Relaxed surfaces of LaTl3O6 (Ia-3)

Miller indices refer to the conventional cell with roughly a = 10.8 Å. A slab's termination, or an adsorbate's site, needn't be the most stable one. Unless it was free, the lattice is the bulk crystal's, which may come from another functional.

A (111) slab (16 La, 96 O and 48 Tl atoms), relaxed in r2SCAN:
160
Lattice="15.3018 0 0 7.6509 13.2517 0 0 0 27.2637" pbc="T T F"
O 15.508 2.267 7.894
O 9.511 11.939 7.894
O 20.886 12.297 7.894
O 4.009 1.832 8.354
O 7.554 2.391 8.366
O 11.711 2.556 8.354
O 9.454 5.346 8.366
O 5.945 5.514 8.366
O 7.233 8.864 8.354
La 0 0 8.48
O 13.466 5.358 8.477
O 19.23 8.983 8.477
O 13.209 12.163 8.477
La 7.57 0.075 8.805
Tl 9.624 3.135 8.76
Tl 5.554 3.35 8.76
La 11.452 6.518 8.805
La 3.931 6.658 8.805
Tl 7.775 6.767 8.76
Tl 11.811 0.285 8.958
Tl 1.993 2.881 8.958
Tl 9.149 10.086 8.958
Tl 13.776 3.211 9.09
Tl 20.935 10.324 9.09
Tl 11.195 12.968 9.09
Tl 15.1 6.439 9.221
O 16.92 7.408 9.231
O 13.257 8.146 9.231
Tl 17.477 9.858 9.221
Tl 13.328 10.206 9.221
O 15.728 10.949 9.231
O 9.763 0.767 9.491
O 3.434 4.413 9.491
O 9.756 8.071 9.491
O 15.701 4.247 9.897
O 11.13 10.783 9.897
O 19.075 11.474 9.897
O 1.789 0.879 10.052
O 13.646 1.109 10.052
O 7.518 11.263 10.052
O 5.842 3.335 10.96
O 9.493 3.392 10.96
O 7.618 6.525 10.96
O 7.344 0.113 11.106
O 11.532 6.304 11.106
O 4.076 6.835 11.106
O 4.222 0.091 11.471
O 13.112 3.611 11.471
O 14.955 6.842 11.52
O 5.619 9.55 11.471
O 17.201 9.53 11.52
O 13.75 10.131 11.52
Tl 9.339 1.197 11.752
Tl 4.018 4.566 11.752
Tl 9.596 7.489 11.752
Tl 17.264 7.42 11.917
Tl 13.095 7.842 11.917
Tl 15.545 11.242 11.917
La 7.651 4.417 12.114
Tl 2.116 0.922 12.233
Tl 5.756 1.395 12.199
Tl 13.445 1.371 12.233
Tl 11.216 4.287 12.199
La 15.217 4.454 12.18
Tl 5.981 7.57 12.199
Tl 7.392 10.958 12.233
La 19.138 10.951 12.18
La 11.551 11.098 12.18
O 11.191 1.885 12.718
O 15.605 2.132 12.671
O 3.688 2.618 12.718
O 17.425 5.353 12.683
O 8.074 8.749 12.718
O 11.225 8.736 12.683
O 9.346 11.923 12.671
O 17.255 12.415 12.683
O 20.954 12.448 12.671
O 7.689 2.198 13.092
O 5.71 5.494 13.092
O 9.554 5.56 13.092
O 13.398 7.692 14.172
O 17.243 7.758 14.172
O 15.264 11.054 14.172
O 14.878 4.503 14.546
O 19.265 10.634 14.546
O 11.762 11.367 14.546
O 1.999 0.803 14.593
O 5.697 0.837 14.581
O 13.607 1.329 14.593
O 11.728 4.516 14.581
O 5.527 7.899 14.581
O 7.347 11.119 14.593
Tl 15.561 2.294 15.031
Tl 9.508 11.88 15.031
Tl 20.836 12.329 15.031
La 11.402 2.154 15.084
La 3.815 2.301 15.084
Tl 16.972 5.682 15.065
La 7.736 8.798 15.084
La 15.302 8.834 15.149
Tl 11.736 8.964 15.065
Tl 17.197 11.857 15.065
Tl 7.407 2.01 15.347
Tl 9.857 5.41 15.347
Tl 5.688 5.832 15.347
Tl 13.357 5.763 15.511
Tl 18.934 8.686 15.511
Tl 13.614 12.055 15.511
O 9.203 3.121 15.743
O 5.752 3.721 15.743
O 7.998 6.41 15.743
O 17.334 3.702 15.793
O 9.841 9.641 15.793
O 18.731 13.161 15.793
O 18.876 6.416 16.157
O 11.42 6.948 16.157
O 15.609 13.139 16.157
O 15.335 6.727 16.304
O 13.46 9.86 16.304
O 17.111 9.917 16.304
O 15.434 1.989 17.211
O 9.307 12.142 17.211
O 21.164 12.372 17.211
O 3.878 1.778 17.367
O 11.823 2.469 17.367
O 7.252 9.004 17.367
O 13.197 5.181 17.772
O 19.519 8.838 17.772
O 13.19 12.484 17.772
O 7.225 2.302 18.033
Tl 9.624 3.045 18.043
Tl 5.476 3.394 18.043
O 9.696 5.105 18.033
O 6.032 5.844 18.033
Tl 7.852 6.812 18.043
Tl 11.758 0.284 18.174
Tl 2.018 2.927 18.174
Tl 9.177 10.04 18.174
Tl 13.803 3.166 18.306
Tl 20.96 10.371 18.306
Tl 11.142 12.966 18.306
Tl 15.178 6.485 18.503
La 19.022 6.593 18.459
La 11.501 6.733 18.459
Tl 17.398 9.902 18.503
Tl 13.329 10.117 18.503
La 15.383 13.177 18.459
La 0 0 18.784
O 9.744 1.089 18.787
O 3.722 4.269 18.787
O 9.487 7.894 18.787
O 15.72 4.388 18.909
O 17.008 7.737 18.897
O 13.498 7.905 18.897
O 11.242 10.695 18.909
O 15.399 10.861 18.897
O 18.943 11.42 18.909
O 2.067 0.955 19.369
O 13.442 1.313 19.369
O 7.444 10.984 19.369

A (332) slab (20 La, 120 O and 60 Tl atoms), relaxed in r2SCAN with the first 80 atoms held:
200
Lattice="15.3018 0 0 0 17.9429 0 0 0 28.0936" pbc="T T F"
Tl 5.738 4.381 11.78
Tl 13.389 4.381 11.78
O 13.287 17.229 11.799
O 5.972 17.752 11.805
Tl 2.15 3.977 11.852
O 15.242 14.13 11.888
O 9.606 17.28 11.889
Tl 7.888 0.917 11.999
O 0.277 5.157 12.033
O 5.781 8.532 11.994
O 9.461 8.634 11.976
O 3.766 5.643 12.116
La 3.825 0.816 12.214
La 11.476 0.816 12.214
O 11.2 5.07 12.218
O 11.753 14.504 12.21
O 3.885 13.931 12.311
Tl 15.064 0.714 12.428
O 1.87 11.042 12.434
O 7.374 14.417 12.395
O 13.346 2.294 12.539
O 7.711 5.444 12.54
O 13.491 10.941 12.452
O 1.679 1.822 12.622
O 9.666 2.345 12.629
Tl 1.913 15.193 12.647
Tl 9.564 15.193 12.647
Tl 5.501 15.597 12.576
O 5.504 11.278 12.851
Tl 13.626 15.395 13.005
Tl 11.714 12.335 13.152
O 3.489 16.626 13.276
O 14.965 7.878 13.381
La 0 12.234 13.367
La 7.651 12.234 13.367
O 0.336 16.59 13.353
O 11.813 7.841 13.458
Tl 3.588 12.133 13.582
Tl 1.675 9.073 13.729
O 9.798 13.189 13.884
O 5.636 4.18 14.106
O 13.623 4.703 14.112
Tl 5.738 9.275 14.087
Tl 13.389 9.275 14.087
O 7.591 1.081 14.195
O 1.955 4.231 14.196
Tl 9.801 8.87 14.159
Tl 0.237 5.81 14.306
O 7.928 10.051 14.339
O 13.432 13.425 14.301
O 1.81 13.527 14.283
O 11.417 10.537 14.423
O 4.102 1.455 14.517
La 3.825 5.709 14.521
La 11.476 5.709 14.521
O 3.549 9.963 14.525
O 11.536 0.881 14.618
O 15.025 1.368 14.702
Tl 7.414 5.608 14.735
O 9.521 15.936 14.74
O 5.696 7.187 14.846
O 0.06 10.337 14.846
O 5.84 15.834 14.758
Tl 13.152 2.548 14.883
O 9.33 6.716 14.929
O 2.015 7.238 14.936
Tl 1.913 2.143 14.954
Tl 9.564 2.143 14.954
O 13.155 16.172 15.158
Tl 5.975 2.346 15.312
Tl 4.063 17.229 15.459
O 11.14 3.577 15.583
O 7.987 3.54 15.66
O 7.315 12.771 15.688
La 0 17.127 15.674
La 7.651 17.127 15.674
O 4.162 12.735 15.765
Tl 11.239 17.026 15.889
Tl 9.326 13.966 16.036
O 2.147 0.14 16.19
O 13.406 1.112 7.936
O 1.75 0.919 7.972
O 9.804 2.759 8.209
O 5.475 1.369 8.487
La 7.73 2.353 8.644
Tl 11.798 2.436 8.637
La 15.259 2.38 8.714
O 14.903 15.845 8.899
O 11.575 15.992 8.984
Tl 3.451 2.006 9.075
Tl 1.462 17.129 9.232
O 7.986 0.127 9.374
Tl 13.312 17.374 9.413
O 13.629 12.64 9.528
Tl 5.665 17.412 9.527
O 1.836 12.426 9.568
Tl 9.8 16.996 9.573
O 1.915 3.408 9.662
O 13.403 3.474 9.696
O 7.744 9.397 9.65
O 5.789 12.531 9.659
Tl 0.178 13.874 9.71
O 11.327 0.697 9.903
O 4.034 9.659 9.916
La 11.685 13.859 9.919
O 11.546 9.217 9.954
La 3.774 13.652 9.959
O 5.62 15.382 10.02
O 3.479 17.915 10.041
O 15.189 9.584 10.116
O 9.279 14.73 10.138
O 15.267 0.595 10.234
O 9.495 6.016 10.209
O 5.71 6.117 10.2
Tl 7.453 13.712 10.177
Tl 13.197 10.588 10.29
O 2.105 15.316 10.262
Tl 1.979 10.292 10.355
Tl 9.62 10.275 10.473
Tl 6.043 10.474 10.632
O 7.524 2.92 10.836
O 13.179 6.481 10.837
La 7.642 7.32 10.753
Tl 4.127 7.504 10.919
O 11.071 11.886 10.968
La 15.208 7.397 11.058
O 8.077 11.732 11.135
O 4.311 2.884 11.198
Tl 11.194 7.231 11.183
Tl 9.319 4.26 11.524
O 2.138 8.189 11.54
Tl 5.731 14.18 16.329
O 5.99 9.691 16.442
Tl 2.22 13.786 16.436
Tl 13.391 14.173 16.394
O 9.469 0.472 16.537
O 0.09 5.784 16.533
O 13.331 9.09 16.47
O 5.774 0.365 16.558
Tl 7.891 10.672 16.633
O 0.317 14.879 16.587
O 11.842 6.504 16.712
O 9.592 9.049 16.671
O 3.943 5.572 16.843
O 3.827 15.458 16.824
La 3.788 10.481 16.927
La 11.521 10.54 16.901
O 13.538 2.964 17.035
O 11.189 14.867 16.984
O 1.702 2.799 17.093
Tl 5.487 7.329 17.138
Tl 15.133 10.341 17.078
O 1.639 11.616 17.125
O 9.635 12.062 17.089
O 7.694 15.199 17.098
O 7.264 6.26 17.21
Tl 9.623 7.033 17.199
O 13.39 12.099 17.188
Tl 2.001 6.86 17.352
O 5.607 3.185 17.475
Tl 13.842 7.151 17.484
O 3.714 8.274 17.692
Tl 11.791 4.319 17.789
O 0.391 8.355 17.921
O 14.867 17.654 17.883
La 7.793 3.971 17.984
Tl 3.523 3.771 18.071
O 11.877 17.616 18.067
O 9.76 5.213 18.224
Tl 1.535 0.948 18.403
La 0.012 4.146 18.426
Tl 13.321 1.262 18.49
Tl 9.814 0.858 18.697
Tl 5.72 1.114 18.656
O 13.406 5.462 18.824
O 5.526 14.127 18.801
O 13.721 14.698 18.822
Tl 0.277 15.658 18.779
O 7.81 1.831 18.913
O 11.335 2.379 18.95
O 2.061 5.184 18.888
O 2.053 14.149 18.897
O 7.649 10.833 18.956
O 3.662 1.724 19.054
O 3.931 11.51 19.147
La 3.851 15.807 19.135
O 11.336 10.872 19.232
La 11.438 15.59 19.216
Tl 1.85 12.032 19.346
Tl 6.232 12.261 19.259
Tl 7.567 15.576 19.272
O 15.117 2.035 19.438
O 1.864 16.955 19.425
O 15.112 11.381 19.505
Tl 9.711 12.17 19.464
Tl 13.227 12.392 19.455
O 9.403 16.764 19.485
O 5.892 16.955 19.459
O 8.169 13.548 19.962
O 11.557 13.493 20.141

A (210) slab (20 La, 120 O and 60 Tl atoms), relaxed in r2SCAN:
200
Lattice="10.82 0 0 0 24.1942 0 0 0 28.912" pbc="T T F"
O 9.477 1.644 8.021
O 6.753 13.741 8.021
O 3.897 7.277 8.328
O 1.513 19.375 8.328
Tl 8.343 0.068 8.773
Tl 5.175 5.812 8.783
Tl 7.887 12.165 8.773
Tl 0.235 17.909 8.783
O 9.33 10.716 8.976
O 6.9 22.813 8.976
O 6.566 4.323 9.11
O 6.522 10.178 9.11
O 9.664 16.42 9.11
O 9.708 22.275 9.11
O 3.664 4.099 9.274
O 1.746 16.196 9.274
La 2.507 8.464 9.56
La 2.903 20.561 9.56
Tl 10.505 2.298 9.669
Tl 4.95 2.533 9.743
Tl 5.725 14.396 9.669
Tl 0.46 14.63 9.743
La 8.381 8.684 9.779
La 7.849 20.781 9.779
O 3.837 0.438 10.045
O 6.594 1.332 10.038
O 1.573 12.536 10.045
O 9.635 13.429 10.038
O 6.522 6.965 10.285
O 9.708 19.062 10.285
O 9.401 6.652 10.366
O 6.829 18.749 10.366
O 1.843 6.588 10.485
O 0.275 9.103 10.495
O 3.567 18.685 10.485
O 5.135 21.2 10.495
Tl 7.932 5.126 10.659
Tl 10.767 11.288 10.682
Tl 8.298 17.223 10.659
Tl 5.463 23.385 10.682
O 9.437 0.583 10.76
O 6.793 12.68 10.76
O 1.286 2.722 10.863
Tl 5.671 10.727 10.9
O 4.124 14.819 10.863
Tl 10.559 22.824 10.9
Tl 2.648 4.633 11.142
Tl 2.762 16.73 11.142
O 9.376 3.477 11.244
O 6.854 15.574 11.244
O 3.95 8.925 11.381
O 1.46 21.022 11.381
Tl 0.222 7.129 11.831
O 7.244 9.287 11.778
Tl 5.188 19.226 11.831
O 8.986 21.384 11.778
La 2.647 1.088 11.961
La 7.793 1.735 12.033
O 4.129 2.962 11.952
La 2.763 13.185 11.961
La 8.437 13.832 12.033
O 1.281 15.059 11.952
Tl 5.559 7.498 12.114
Tl 10.671 19.595 12.114
O 4.521 11.502 12.469
O 9.437 11.582 12.467
O 0.889 23.599 12.469
O 6.793 23.679 12.467
O 4.218 5.793 12.596
O 1.191 17.89 12.596
O 7.238 4.531 12.676
O 8.992 16.628 12.676
O 1.197 5.072 12.785
O 4.213 17.169 12.785
O 1.512 11.431 12.993
O 3.898 23.528 12.993
Tl 10.683 3.353 13.103
Tl 5.547 15.45 13.103
Tl 2.921 9.804 13.162
Tl 2.489 21.901 13.162
O 9.615 7.643 13.37
Tl 8.498 9.741 13.392
O 6.615 19.74 13.37
Tl 7.732 21.838 13.392
Tl 5.278 3.985 13.566
Tl 0.132 16.082 13.566
O 1.679 8.071 13.653
O 3.731 20.168 13.653
O 1.377 1.92 13.913
O 4.033 14.017 13.913
O 9.305 1.609 13.954
O 6.276 1.985 13.953
O 6.925 13.706 13.954
O 9.954 14.082 13.953
O 6.369 7.594 14.093
O 9.861 19.692 14.093
Tl 5.441 0 14.456
Tl 10.768 0 14.456
La 2.705 6.049 14.456
La 8.115 6.049 14.456
Tl 5.462 12.097 14.456
Tl 10.789 12.097 14.456
La 2.705 18.146 14.456
La 8.115 18.146 14.456
O 9.861 4.503 14.819
O 6.369 16.6 14.819
O 9.954 10.112 14.959
O 4.033 10.177 14.999
O 6.925 10.488 14.958
O 6.276 22.209 14.959
O 1.377 22.275 14.999
O 9.305 22.585 14.958
O 3.731 4.026 15.259
Tl 0.132 8.112 15.346
O 1.679 16.123 15.259
Tl 5.278 20.209 15.346
Tl 7.732 2.356 15.52
O 6.615 4.454 15.542
Tl 8.498 14.453 15.52
O 9.615 16.551 15.542
Tl 2.489 2.293 15.75
Tl 5.547 8.744 15.809
Tl 2.921 14.39 15.75
Tl 10.683 20.841 15.809
O 3.898 0.666 15.919
O 1.512 12.763 15.919
O 4.213 7.025 16.127
O 1.197 19.122 16.127
O 8.992 7.566 16.236
O 7.238 19.664 16.236
O 1.191 6.304 16.316
O 4.218 18.401 16.316
O 6.793 0.515 16.445
O 0.889 0.595 16.443
O 9.437 12.612 16.445
O 4.521 12.692 16.443
Tl 10.671 4.6 16.798
Tl 5.559 16.697 16.798
La 8.437 10.362 16.88
La 7.793 22.459 16.88
O 1.281 9.135 16.96
La 2.763 11.009 16.951
O 4.129 21.232 16.96
La 2.647 23.106 16.951
O 8.986 2.81 17.134
Tl 5.188 4.968 17.081
O 7.244 14.907 17.134
Tl 0.222 17.065 17.081
O 1.46 3.172 17.531
O 3.95 15.269 17.531
O 6.854 8.62 17.668
O 9.376 20.717 17.668
Tl 2.762 7.464 17.77
Tl 2.648 19.561 17.77
Tl 10.559 1.37 18.012
O 4.124 9.375 18.049
Tl 5.671 13.467 18.012
O 1.286 21.472 18.049
Tl 5.463 0.809 18.23
O 6.793 11.515 18.152
Tl 10.767 12.906 18.23
O 9.437 23.612 18.152
Tl 8.298 6.972 18.253
Tl 7.932 19.069 18.253
O 5.135 2.994 18.417
O 3.567 5.509 18.427
O 0.275 15.091 18.417
O 1.843 17.606 18.427
O 6.829 5.445 18.546
O 9.401 17.542 18.546
O 9.708 5.132 18.627
O 6.522 17.229 18.627
O 9.635 10.765 18.874
O 1.573 11.659 18.867
O 6.594 22.863 18.874
O 3.837 23.756 18.867
La 7.849 3.413 19.133
La 8.381 15.51 19.133
Tl 0.46 9.565 19.169
Tl 5.725 9.799 19.243
Tl 4.95 21.662 19.169
Tl 10.505 21.896 19.243
La 2.903 3.633 19.352
La 2.507 15.73 19.352
O 1.746 7.998 19.638
O 3.664 20.095 19.638
O 9.708 1.919 19.802
O 9.664 7.774 19.802
O 6.522 14.016 19.802
O 6.566 19.871 19.802
O 6.9 1.381 19.936
O 9.33 13.479 19.936
Tl 0.235 6.285 20.129
Tl 7.887 12.029 20.139
Tl 5.175 18.382 20.129
Tl 8.343 24.126 20.139
O 1.513 4.82 20.584
O 3.897 16.917 20.584
O 6.753 10.453 20.891
O 9.477 22.55 20.891

A (100) slab (8 La, 48 O and 24 Tl atoms), relaxed in r2SCAN with the first 32 atoms held:
80
Lattice="10.82 0 0 0 10.82 0 0 0 28.9184" pbc="T T F"
O 9.591 1.145 12.839
O 1.229 4.265 12.839
O 6.639 6.555 12.839
O 4.181 9.675 12.839
O 6.555 1.62 13.23
O 4.265 3.79 13.23
O 9.675 7.03 13.23
O 1.145 9.199 13.23
O 1.62 1.229 13.314
O 9.199 4.181 13.314
O 3.79 6.639 13.314
O 7.03 9.591 13.314
Tl 0 2.705 14.124
Tl 5.41 8.115 14.124
Tl 8.115 0.336 14.459
Tl 2.705 5.074 14.459
Tl 8.115 5.746 14.459
Tl 2.705 10.484 14.459
Tl 5.41 2.705 14.795
Tl 0 8.115 14.795
O 3.79 1.229 15.604
O 7.03 4.181 15.604
O 1.62 6.639 15.604
O 9.199 9.591 15.604
O 9.675 1.62 15.688
O 1.145 3.79 15.688
O 6.555 7.03 15.688
O 4.265 9.199 15.688
O 6.639 1.145 16.08
O 4.181 4.265 16.08
O 9.591 6.555 16.08
O 1.229 9.675 16.08
O 4.07 1.451 8.039
O 1.34 6.861 8.039
Tl 2.713 0.365 9.172
Tl 2.697 5.775 9.172
Tl 5.235 2.431 9.472
Tl 0.174 7.841 9.472
O 3.449 4.02 9.914
O 1.961 9.43 9.914
O 6.975 0.933 10.423
O 1.05 1.399 10.352
O 9.255 6.343 10.423
O 4.36 6.809 10.352
O 6.327 3.808 10.638
O 9.903 9.218 10.638
O 4.071 1.097 10.918
O 1.339 6.507 10.918
La 8.067 2.571 11.625
La 8.163 7.981 11.625
La 2.566 2.705 11.681
La 2.844 8.115 11.681
Tl 5.073 5.326 11.762
Tl 0.337 10.736 11.762
Tl 5.719 0.041 11.91
Tl 10.511 5.451 11.91
Tl 0.309 5.369 17.008
Tl 5.101 10.779 17.008
Tl 10.482 0.084 17.157
La 7.976 2.705 17.237
Tl 5.747 5.494 17.157
La 8.254 8.115 17.237
La 2.657 2.839 17.294
La 2.753 8.249 17.294
O 9.481 4.313 18.001
O 6.749 9.723 18.001
O 0.917 1.602 18.28
O 4.493 7.012 18.28
O 1.565 4.477 18.496
O 3.845 9.887 18.496
O 6.46 4.011 18.566
O 9.77 9.421 18.566
O 8.859 1.39 19.004
O 7.371 6.8 19.004
Tl 10.645 2.979 19.446
Tl 5.584 8.389 19.446
Tl 8.123 5.045 19.746
Tl 8.107 10.455 19.746
O 9.48 3.959 20.879
O 6.75 9.369 20.879
